Relaxed crystal structures

La3Cr2N6 (I4/mmm), no spin, relaxed in r2SCAN:
{"group": "I4/mmm", "cell": {"a": 3.84, "c": 19.966}, "sites": [["La", "2a", 0, 0, 0], ["La", "4e", 0, 0, 0.1783], ["Cr", "4e", 0, 0, 0.3969], ["N", "4e", 0, 0, 0.3075], ["N", "8g", 0, 0.5, 0.0874]]}

La3W2N6 (I4/mmm), relaxed in r2SCAN:
{"group": "I4/mmm", "cell": {"a": 3.999, "c": 20.051}, "sites": [["La", "2a", 0, 0, 0], ["La", "4e", 0, 0, 0.182], ["W", "4e", 0, 0, 0.4016], ["N", "4e", 0, 0, 0.3047], ["N", "8g", 0, 0.5, 0.0881]]}

La3Re2N6 (I4/mmm), relaxed in r2SCAN:
{"group": "I4/mmm", "cell": {"a": 3.928, "c": 20.148}, "sites": [["La", "2a", 0, 0, 0], ["La", "4e", 0, 0, 0.1854], ["Re", "4e", 0, 0, 0.4072], ["N", "4e", 0, 0, 0.3039], ["N", "8g", 0, 0.5, 0.0888]]}

La3Os2N6 (I4/mmm), relaxed in r2SCAN:
{"group": "I4/mmm", "cell": {"a": 3.901, "c": 20.187}, "sites": [["La", "2a", 0, 0, 0], ["La", "4e", 0, 0, 0.1855], ["Os", "4e", 0, 0, 0.4074], ["N", "4e", 0, 0, 0.3029], ["N", "8g", 0, 0.5, 0.0877]]}

La3Ru2N6 (I4/mmm), relaxed in r2SCAN:
{"group": "I4/mmm", "cell": {"a": 3.903, "c": 20.06}, "sites": [["La", "2a", 0, 0, 0], ["La", "4e", 0, 0, 0.1847], ["Ru", "4e", 0, 0, 0.4065], ["N", "4e", 0, 0, 0.3025], ["N", "8g", 0, 0.5, 0.0866]]}
